Relaxed surfaces of Ca2PdAu (P4/mmm)

Miller indices refer to the conventional cell with roughly a = 3.6 Å, c = 7.1 Å. A slab's termination, or an adsorbate's site, needn't be the most stable one. Unless it was free, the lattice is the bulk crystal's, which may come from another functional.

A (110) slab (3 Au, 6 Ca and 3 Pd atoms), relaxed in RPBE:
12
Lattice="5.1689 0 0 0 7.2933 0 0 0 20.1889" pbc="T T F"
Ca 0 1.772 7.523
Ca 0 5.521 7.523
Au 2.584 3.647 7.621
Pd 2.584 0 7.725
Pd 0 0 10.094
Ca 2.584 1.767 10.094
Au 0 3.647 10.094
Ca 2.584 5.526 10.094
Pd 2.584 0 12.464
Au 2.584 3.647 12.568
Ca 0 1.772 12.666
Ca 0 5.521 12.666

A (110) slab with H added as an adsorbate (3 Au, 6 Ca, 1 H and 3 Pd atoms), relaxed in RPBE with the first 8 atoms held:
13
Lattice="5.1689 0 0 0 7.2933 0 0 0 20.1889" pbc="T T F"
Ca 0 1.772 6.273
Ca 0 5.521 6.273
Au 2.584 3.647 6.371
Pd 2.584 0 6.475
Pd 0 0 8.844
Ca 2.584 1.767 8.844
Au 0 3.647 8.844
Ca 2.584 5.526 8.844
Pd 2.811 0 11.193
Au 2.705 3.647 11.296
Ca 0.139 1.745 11.444
Ca 0.139 5.549 11.444
H 1.477 0 12.321

A (110) slab with H added as an adsorbate (3 Au, 6 Ca, 1 H and 3 Pd atoms), relaxed in RPBE with the first 8 atoms held:
13
Lattice="5.1689 0 0 0 7.2933 0 0 0 20.1889" pbc="T T F"
Ca 0 1.772 6.273
Ca 0 5.521 6.273
Au 2.584 3.647 6.371
Pd 2.584 0 6.475
Pd 0 0 8.844
Ca 2.584 1.767 8.844
Au 0 3.647 8.844
Ca 2.584 5.526 8.844
Au 2.584 3.827 11.323
Pd 2.584 7.198 11.293
Ca 0 1.78 11.37
Ca 0 5.53 11.426
H 2.584 1.633 11.475

A (110) slab with CO added as an adsorbate (3 Au, 1 C, 6 Ca, 1 O and 3 Pd atoms), relaxed in RPBE with the first 8 atoms held:
14
Lattice="5.1689 0 0 0 7.2933 0 0 0 20.1889" pbc="T T F"
Ca 0 1.772 6.273
Ca 0 5.521 6.273
Au 2.584 3.647 6.371
Pd 2.584 0 6.475
Pd 0 0 8.844
Ca 2.584 1.767 8.844
Au 0 3.647 8.844
Ca 2.584 5.526 8.844
Au 2.575 3.647 11.262
Pd 2.57 0 11.46
Ca 5.155 1.752 11.451
Ca 5.155 5.541 11.451
C 1.357 0 13.099
O 1.627 0 14.251
